Relaxed crystal structures

MgAl2TiO6 (R3), relaxed in r2SCAN+U:
{"group": "R3", "cell": {"a": 4.915, "c": 13.353}, "sites": [["Mg", "3a", 0, 0, 0.357], ["Al", "3a", 0, 0, 0.6475], ["Ti", "3a", 0, 0, 0.1481], ["Al", "3a", 0, 0, 0.8547], ["O", "9b", 0.3199, -0.0027, 0.2494], ["O", "9b", 0.6977, 0.9776, 0.7521]]}

Li2CaTiO4 (I-42m), relaxed in r2SCAN+U:
{"group": "I-42m", "cell": {"a": 5.172, "c": 6.654}, "sites": [["Li", "4d", 0, 0.5, 0.25], ["Ca", "2b", 0, 0, 0.5], ["Ti", "2a", 0, 0, 0], ["O", "8i", 0.2084, 0.2084, 0.1514]]}

Mg2HfTiO6 (Ibca), relaxed in r2SCAN+U:
{"group": "Ibca", "cell": {"a": 9.577, "b": 9.604, "c": 9.584}, "sites": [["Ti", "8b", 0.25, 0.25, 0.25], ["Hf", "8c", 0.9588, 0, 0.25], ["Mg", "8d", 0.25, 0.9607, 0], ["Mg", "8e", 0, 0.25, 0.9647], ["O", "16f", 0.3865, 0.159, 0.3795], ["O", "16f", 0.3828, 0.3832, 0.166], ["O", "16f", 0.1663, 0.3818, 0.3848]]}

Mg2HfTiO6 (R-3), relaxed in r2SCAN+U:
{"group": "R-3", "cell": {"a": 5.184, "c": 27.987}, "sites": [["Mg", "6c", 0, 0, 0.0713], ["Hf", "6c", 0, 0, 0.1793], ["Ti", "6c", 0, 0, 0.3224], ["Mg", "6c", 0, 0, 0.4257], ["O", "18f", 0.2991, -0.0004, 0.1248], ["O", "18f", 0.682, 0.9751, 0.3726]]}
